Triclinic LaTeO3F from first principles

This crystal was modelled from LaSeO3F (P-1; itself a constructed crystal) by replacing Se by Te.

How was it computed?
Our DFT code relaxed the cell in r2SCAN, with our DFT code's soft PAW datasets, plane waves to 500 eV, Gaussian smearing of 0.02 eV. That geometry also served for the hybrid HSE06 (our DFT code). A copy was also relaxed with PBEsol (our DFT code).

Computing times, on virtual CPUs of a shared AMD EPYC server
Method | k-points | One run
r2SCAN (our DFT code) | 5×4×3 | 71 s on 1 CPU
PBEsol (our DFT code) | 5×4×3 | 35 s on 1 CPU
r2SCAN+D4 (our DFT code) | 5×4×3 | 69 s on 2 CPUs
HSE06 (our DFT code) | 3×2×2 | 44 s on 1 CPU
DD-RSH-CAM+SOC (our DFT code) | 3×2×2 | 3.3 min on 2 CPUs
HSE06+BSE (VASP) | 5×3×3 | not given
One run is the wall time to compute the 12-atom cell from scratch, at fixed geometry with those k-points, plus any analysis of its bands, orbitals and charges, which differs between methods. One run of DD-RSH-CAM+SOC (our DFT code) leaves out the run for its permittivity. The time of a method with +BSE in its name includes its semilocal bands and screening, but not the run whose gap it borrows.

Spin-orbit coupling is left out of the properties listed below, though the crystal holds Te.

Where are the atoms?
The crystal is triclinic (P-1). Its primitive cell in POSCAR format:
LaTeO3F
1.0
-0.2867 0.0529 -4.6241
-0.2247 6.8919 0.7191
7.379 -0.2864 0.4219
O F Te La
6 2 2 2
Direct
0.0118 0.1838 0.9301
0.9882 0.8162 0.0699
0.0817 0.4885 0.2736
0.9183 0.5115 0.7264
0.1612 0.171 0.5921
0.8388 0.829 0.4079
0.4449 0.8161 0.7732
0.5551 0.1839 0.2268
0.2132 0.3579 0.7924
0.7868 0.6421 0.2076
0.0562 0.1393 0.2618
0.9438 0.8607 0.7382

What is known of its stability?
At 0 K, r2SCAN finds no imaginary vibration at the zone centre.

What does the calculation predict?
Property | r2SCAN | HSE06 | PBEsol
Band gap (eV) | 4.21 | 5.08 | 3.56
Formation energy (eV/atom) | −2.628 | n/a | −2.467
Volume per atom (Å³) | 19.52 | n/a | 19.25
Mean static permittivity | 8.9 | n/a | 9.5

In r2SCAN the gap is indirect; the valence edge is mainly O p. The hybrid DD-RSH-CAM+SOC in our DFT code disagrees on the band gap, giving 6.77 eV. The machine-learned potential SevenNet-l3i5+D3(BJ) has no result, as it relaxes the crystal to another structure.